Relaxed structures from a DFT study of Co at the coincidence interface of Cu(111) with bcc Ta(110)

They can include metastable forms and reference structures, such as a clean host or a free molecule. Learned potentials proposed many of the starting structures, and made any amorphous part.

A slab (CoCu97Ta40, net moment 1.9 μB), relaxed in r2SCAN with the first 24 atoms held:
138
Lattice="7.5846 4.379 0 -2.5282 8.7579 0 0 0 34.55" pbc="T T F"
Ta 2.571 2.145 13.294
Ta 0.338 3.872 13.345
Ta 3.619 4.77 13.299
Ta 6.896 5.652 13.312
Ta 4.634 7.392 13.348
Ta -0.975 8.268 13.334
Ta 3.338 11.817 13.331
Ta 1.357 6.507 13.406
Ta 2.33 9.189 13.396
Ta 5.619 10.016 13.38
Cu 1.108 2.26 15.534
Cu 3.913 2.434 15.518
Cu 2.27 4.449 15.52
Cu 5.094 4.63 15.534
Cu 7.554 4.444 15.601
Cu 3.554 6.615 15.607
Cu 6.22 6.824 15.617
Cu 0.084 9.008 15.596
Cu -1.296 6.775 15.698
Cu 4.904 8.844 15.705
Cu 3.815 10.988 15.722
Cu -0.196 4.642 15.753
Cu 1.112 6.769 15.916
Cu 2.482 8.844 15.901
Ta 0.951 1.711 6.494
Ta 4.236 2.576 6.497
Ta 1.959 4.341 6.498
Ta 5.245 5.207 6.495
Ta -0.32 6.086 6.509
Ta 2.972 6.966 6.509
Ta 6.254 7.838 6.503
Ta 0.695 8.709 6.507
Ta 3.988 9.589 6.51
Ta 4.999 12.217 6.502
Ta 2.593 2.144 8.711
Ta 0.313 3.901 8.725
Ta 3.601 4.774 8.712
Ta 6.89 5.649 8.712
Ta 1.326 6.526 8.744
Ta 4.612 7.402 8.734
Ta -0.944 8.273 8.731
Ta 2.342 9.149 8.742
Ta 5.626 10.027 8.744
Ta 3.355 11.776 8.721
Ta 0.956 1.706 11.03
Ta 4.231 2.579 11.037
Ta 1.962 4.342 11.04
Ta 5.24 5.213 11.033
Ta -0.312 6.076 11.094
Ta 2.966 6.973 11.077
Ta 6.253 7.835 11.064
Ta 0.702 8.704 11.075
Ta 3.982 9.598 11.086
Ta 5.002 12.217 11.054
Cu 3.726 3.844 17.624
Cu -0.077 1.615 17.684
Cu 2.477 1.67 17.66
Cu 1.169 3.799 17.703
Cu 6.256 3.814 17.702
Cu 4.981 6.002 17.691
Cu -1.31 8.218 17.736
Cu 2.443 5.965 17.79
Cu 3.728 8.14 17.841
Cu 6.231 8.173 17.793
Cu 2.457 10.407 17.786
Cu 5 10.359 17.797
Cu -0.106 5.995 17.875
Cu 1.171 8.217 17.881
Cu 1.206 0.914 19.777
Cu -0.061 3.08 19.809
Cu 2.473 3.103 19.763
Cu 4.987 3.107 19.795
Cu 3.735 5.273 19.798
Cu 6.261 5.281 19.781
Cu 1.183 9.68 19.845
Cu 3.708 9.65 19.847
Cu 4.983 11.851 19.807
Cu -1.353 5.257 19.877
Cu 1.191 5.259 19.85
Cu 2.447 7.449 19.873
Cu 4.988 7.444 19.851
Cu -0.093 7.467 19.877
Cu 1.206 2.367 21.86
Cu 3.724 2.378 21.877
Cu -0.074 4.544 21.906
Cu 2.466 4.552 21.878
Cu 4.995 4.56 21.87
Cu 7.519 4.56 21.862
Cu -1.351 6.739 21.909
Cu 1.182 6.735 21.916
Cu 3.72 6.734 21.903
Cu 6.257 6.739 21.887
Cu -0.078 8.938 21.896
Cu 2.446 8.931 21.908
Cu 4.972 8.922 21.912
Cu 3.717 11.126 21.883
Cu -0.065 1.63 23.94
Cu 2.46 1.632 23.95
Cu 1.198 3.812 23.945
Cu 3.725 3.823 23.949
Cu 6.251 3.823 23.943
Cu -0.08 6.004 23.968
Cu 2.454 6.003 23.959
Cu 4.987 6.008 23.955
Cu -1.342 8.201 23.953
Cu 1.184 8.197 23.966
Cu 3.714 8.194 23.967
Cu 6.246 8.194 23.963
Cu 2.453 10.39 23.957
Cu 4.976 10.386 23.963
Cu 1.193 0.905 26.011
Cu -0.071 3.09 26.009
Cu 2.461 3.09 26.011
Cu 4.983 3.097 26.011
Cu -1.34 5.282 26.022
Cu 1.19 5.267 26.007
Cu 3.72 5.286 26.017
Cu 6.252 5.284 26.007
Cu -0.084 7.472 26.017
Cu 2.452 7.467 26.018
Cu 4.984 7.472 26.021
Cu 1.192 9.658 26.022
Cu 3.716 9.66 26.02
Cu 4.977 11.852 26.013
Co 1.188 6.746 28.027
Cu 1.195 2.377 28.053
Cu 3.719 2.36 28.056
Cu -0.082 4.559 28.061
Cu 2.459 4.561 28.058
Cu 4.985 4.555 28.053
Cu 7.512 4.559 28.054
Cu -1.358 6.744 28.069
Cu 3.737 6.747 28.07
Cu 6.256 6.743 28.055
Cu -0.079 8.93 28.066
Cu 2.463 8.932 28.069
Cu 4.982 8.934 28.064
Cu 3.711 11.128 28.057
